Relaxed structures: I4/mmm In(110) on Fm-3m LaSe(100)

8 cells of In(110) on 5 of LaSe(100), with [001] along [01-3]; the film is strained by +2.8% and +1.9% in the plane and −3.8% along its normal. The learned potential PET-MAD placed the film on the substrate, for up to three pairs of terminations. DFT then relaxed up to 6 Å on each side of the interface, with the rest of the substrate held and the rest of the film rigid, and the same atoms of each slab alone.

The interface (In40La20Se20), relaxed in r2SCAN+rVV10:
80
Lattice="4.3016 8.6033 0 -8.6033 4.3016 0 0 0 34.56" pbc="T T F"
Se -0.001 0.008 6.543
Se -4.303 4.31 6.543
Se -0.001 4.31 6.543
Se -4.303 8.611 6.543
Se -0.001 8.611 6.543
La -2.153 2.159 6.836
La -6.455 6.461 6.836
La -2.153 6.461 6.836
La 2.149 6.461 6.836
La -2.153 10.762 6.836
La -0.001 0.003 9.693
Se -2.152 2.154 9.737
La -4.303 4.304 9.693
La -0.001 4.304 9.693
Se -6.454 6.455 9.737
Se -2.152 6.455 9.737
Se 2.15 6.455 9.737
La -4.303 8.606 9.693
La -0.001 8.606 9.693
Se -2.152 10.757 9.737
La -2.15 2.142 12.732
La -6.452 6.447 12.733
La -2.149 6.445 12.731
La 2.15 6.446 12.73
La -2.148 10.748 12.719
Se -4.3 4.296 12.856
Se 0 4.293 12.864
Se -4.301 8.597 12.851
Se 0.001 8.596 12.864
Se -4.3 12.898 12.856
Se -2.145 10.741 15.646
Se -2.151 2.117 15.673
Se -6.411 6.433 15.679
Se -2.172 6.422 15.667
Se 2.139 6.449 15.663
La -4.301 4.245 16.143
La -8.585 4.296 16.143
La -4.303 8.609 16.106
La 0.013 4.285 16.167
La -0.016 8.58 16.174
In -0.094 2.162 18.821
In -2.243 8.566 18.802
In -4.321 10.769 18.775
In -2.229 4.393 18.86
In -6.364 8.439 18.942
In 0.034 10.673 18.894
In -6.437 4.301 18.965
In 0.009 6.446 18.951
In 2.162 8.549 19.213
In -4.342 6.378 19.683
In -0.371 4.302 21.218
In 2.41 6.106 21.19
In -2.611 10.738 21.228
In -3.811 3.47 21.422
In 0.402 1.064 21.475
In -1.823 7.517 21.485
In -1.747 2.271 23.438
In 1.479 3.346 23.438
In -6.049 4.421 23.438
In -2.822 5.497 23.438
In 0.404 6.572 23.438
In 3.63 7.648 23.438
In -3.898 8.723 23.438
In -0.672 9.798 23.438
In 0.405 1.188 25.684
In -3.897 3.339 25.684
In -0.671 4.414 25.684
In 2.555 5.49 25.684
In -4.972 6.565 25.684
In -1.746 7.641 25.684
In 1.48 8.716 25.684
In -2.822 10.867 25.684
In -1.746 2.269 27.951
In 1.48 3.345 27.951
In -6.048 4.42 27.951
In -2.821 5.496 27.951
In 0.405 6.571 27.951
In 3.631 7.646 27.951
In -3.897 8.722 27.951
In -0.671 9.797 27.951

The strained slab of I4/mmm In(110) alone (In40), relaxed in r2SCAN+rVV10:
40
Lattice="4.3016 8.6033 0 -8.6033 4.3016 0 0 0 22.4" pbc="T T F"
In -1.838 2.215 6.81
In 1.388 3.291 6.81
In -6.14 4.366 6.81
In -2.913 5.442 6.81
In 0.313 6.517 6.81
In 3.539 7.592 6.81
In -3.989 8.668 6.81
In -0.763 9.743 6.81
In 0.313 1.136 9.078
In -3.988 3.287 9.078
In -0.762 4.362 9.078
In 2.464 5.438 9.078
In -5.064 6.513 9.078
In -1.838 7.589 9.078
In 1.389 8.664 9.078
In -2.913 10.815 9.078
In -1.837 2.209 11.2
In 1.389 3.284 11.2
In -6.139 4.36 11.2
In -2.912 5.435 11.2
In 0.314 6.511 11.2
In 3.54 7.586 11.2
In -3.988 8.662 11.2
In -0.761 9.737 11.2
In 0.315 1.127 13.446
In -3.987 3.277 13.446
In -0.761 4.353 13.446
In 2.466 5.428 13.446
In -5.062 6.503 13.446
In -1.836 7.579 13.446
In 1.39 8.654 13.446
In -2.911 10.805 13.446
In -1.836 2.208 15.713
In 1.39 3.283 15.713
In -6.138 4.359 15.713
In -2.911 5.434 15.713
In 0.315 6.51 15.713
In 3.541 7.585 15.713
In -3.987 8.66 15.713
In -0.76 9.736 15.713
